Relaxed structures: P63mc CdSe(11-20) on P2/c LuTaO4(010)

1 cell of CdSe(11-20) on 2 of LuTaO4(010), with [0001] along [101]; the film is strained by +1.7% and −3.5% in the plane and +0.9% along its normal. The learned potential PET-MAD placed the film on the substrate, for up to three pairs of terminations. DFT then relaxed up to 6 Å on each side of the interface, with the rest of the substrate held and the rest of the film rigid, and the same atoms of each slab alone.

The interface (22 Cd, 16 Lu, 64 O, 22 Se and 16 Ta atoms), relaxed in r2SCAN+rVV10:
140
Lattice="-4.4925 5.1611 0 -5.5489 -5.1611 0 0 0 60.48" pbc="T T F"
O -3.901 -2.767 7.85
O -6.406 0.193 7.85
O -1.385 0.193 7.85
O -3.373 2.394 7.85
Lu -5.157 -1.288 8.812
Lu -4.628 3.873 8.812
Ta -7.402 1.291 8.937
Ta -2.382 1.291 8.937
O -6.595 -2.629 9.701
O -8.734 0.048 9.7
O -3.713 0.048 9.7
O -6.067 2.532 9.701
O -3.952 -2.552 10.514
O -6.356 -0.03 10.515
O -1.335 -0.03 10.515
O -3.424 2.609 10.514
Ta -7.664 -1.291 11.205
Ta -2.643 -1.291 11.205
Lu -5.417 -3.87 11.565
Lu -4.889 1.291 11.565
O -6.496 -2.126 12.387
O -8.832 -0.455 12.384
O -3.812 -0.455 12.384
O -5.968 3.035 12.387
O -4.097 -3.051 13.273
O -6.208 0.47 13.273
O -1.188 0.47 13.273
O -3.569 2.11 13.273
Lu -5.153 -1.29 14.084
Lu -4.625 3.871 14.084
Ta -7.399 1.29 14.462
Ta -2.378 1.29 14.462
O -6.616 -2.58 15.173
O -8.71 -0.001 15.173
O -3.689 -0.001 15.173
O -6.088 2.581 15.173
O -3.954 -2.581 15.89
O -6.352 0.001 15.89
O -1.331 0.001 15.89
O -3.425 2.58 15.89
Ta -7.663 -1.29 16.601
Ta -2.642 -1.29 16.601
Lu -5.417 -3.871 16.979
Lu -4.889 1.29 16.979
O -6.472 -2.11 17.79
O -8.854 -0.47 17.79
O -3.833 -0.47 17.79
O -5.944 3.051 17.79
O -4.097 -3.051 18.646
O -6.208 0.47 18.646
O -1.188 0.47 18.646
O -3.569 2.11 18.646
Lu -5.153 -1.29 19.457
Lu -4.625 3.871 19.457
Ta -7.399 1.29 19.836
Ta -2.378 1.29 19.836
O -6.616 -2.58 20.547
O -8.71 -0.001 20.547
O -3.689 -0.001 20.547
O -6.088 2.581 20.547
O -3.954 -2.581 21.263
O -6.352 0.001 21.263
O -1.331 0.001 21.263
O -3.425 2.58 21.263
Ta -7.663 -1.29 21.974
Ta -2.642 -1.29 21.974
Lu -5.417 -3.871 22.352
Lu -4.889 1.29 22.352
O -6.472 -2.11 23.163
O -8.854 -0.47 23.163
O -3.833 -0.47 23.163
O -5.944 3.051 23.163
O -4.088 -3.04 24.031
O -6.208 0.471 24.029
O -1.185 0.461 24.062
O -3.556 2.123 24.057
Lu -5.155 -1.288 24.838
Lu -4.625 3.862 24.844
Ta -7.397 1.293 25.208
Ta -2.368 1.295 25.23
O -6.623 -2.568 25.913
O -8.675 -0.038 25.852
O -3.648 -0.03 25.858
O -6.102 2.594 25.914
O -4.009 -2.599 26.689
O -6.281 0.004 26.681
O -1.306 0.021 26.784
O -3.463 2.584 26.76
Ta -7.649 -1.252 27.372
Ta -2.699 -1.281 27.38
Lu -5.431 -3.847 27.742
Lu -4.912 1.325 27.727
O -3.792 -0.343 28.483
O -8.531 -0.126 28.488
O -6.654 -2.249 28.589
O -6.251 2.822 28.591
Se -5.802 -4.369 30.648
Se -4.253 1.707 30.606
Cd -7.457 -2.409 30.846
Cd -5.907 3.658 30.831
Se -3.075 -1.782 32.812
Se -7.03 -0.791 32.822
Cd -4.635 0.332 32.78
Cd -8.87 1.082 32.803
Se -5.807 -4.327 34.997
Cd -7.472 -2.282 34.959
Se -4.301 1.736 34.984
Cd -6.06 3.7 34.955
Se -7.099 -0.863 37.15
Cd -4.319 -4.017 37.15
Se -3.001 -1.721 37.151
Cd -4.719 0.281 37.15
Se -5.775 -4.302 39.336
Cd -7.494 -2.3 39.335
Cd -1.544 -1.436 39.335
Se -4.324 1.718 39.334
Cd -4.319 -4.017 41.52
Se -3.001 -1.721 41.52
Se -7.099 -0.863 41.519
Cd -4.719 0.281 41.519
Se -5.775 -4.302 43.705
Cd -7.494 -2.3 43.704
Cd -1.544 -1.436 43.704
Se -4.324 1.718 43.704
Cd -4.319 -4.017 45.889
Se -3.001 -1.721 45.89
Se -7.099 -0.863 45.889
Cd -4.719 0.281 45.889
Cd -7.488 -2.337 48.023
Cd -6.001 3.723 48.027
Se -5.737 -4.309 48.102
Se -4.322 1.686 48.095
Se -2.967 -1.713 50.213
Se -7.091 -0.913 50.213
Cd -4.717 0.283 50.335
Cd -8.781 1.138 50.329
Cd -2.029 2.306 51.891
Cd -5.484 3.782 51.889
Se -5.56 -4.279 52.598
Se -4.383 1.562 52.591

The strained slab of P63mc CdSe(11-20) alone (22 Cd and 22 Se atoms), relaxed in r2SCAN+rVV10:
44
Lattice="-4.4925 5.1611 0 -5.5489 -5.1611 0 0 0 35.84" pbc="T T F"
Se -5.553 -4.295 6.84
Se -4.372 1.551 6.849
Cd -2.017 2.291 7.548
Cd -5.476 3.764 7.55
Cd -4.706 0.271 9.105
Cd -8.774 1.123 9.111
Se -2.96 -1.728 9.228
Se -7.08 -0.925 9.227
Se -5.727 -4.323 11.341
Se -4.313 1.672 11.349
Cd -7.479 -2.35 11.416
Cd -5.992 3.709 11.413
Se -2.99 -1.735 13.553
Se -7.088 -0.877 13.551
Cd -4.709 0.267 13.552
Cd -8.801 1.13 13.552
Se -5.764 -4.316 15.737
Cd -7.483 -2.314 15.736
Se -4.314 1.704 15.736
Cd -6.026 3.711 15.737
Se -2.99 -1.735 17.922
Se -7.088 -0.877 17.921
Cd -4.709 0.267 17.921
Cd -8.801 1.13 17.921
Se -5.764 -4.316 20.107
Cd -7.483 -2.314 20.106
Se -4.314 1.704 20.105
Cd -6.026 3.711 20.106
Se -2.99 -1.735 22.291
Se -7.088 -0.877 22.29
Cd -4.709 0.267 22.29
Cd -8.801 1.13 22.291
Cd -7.478 -2.351 24.425
Cd -5.991 3.709 24.429
Se -5.727 -4.323 24.504
Se -4.311 1.672 24.496
Se -2.956 -1.726 26.615
Se -7.08 -0.927 26.614
Cd -4.707 0.269 26.737
Cd -8.77 1.124 26.731
Cd -2.019 2.292 28.293
Cd -5.473 3.768 28.291
Se -5.55 -4.293 29
Se -4.372 1.548 28.993
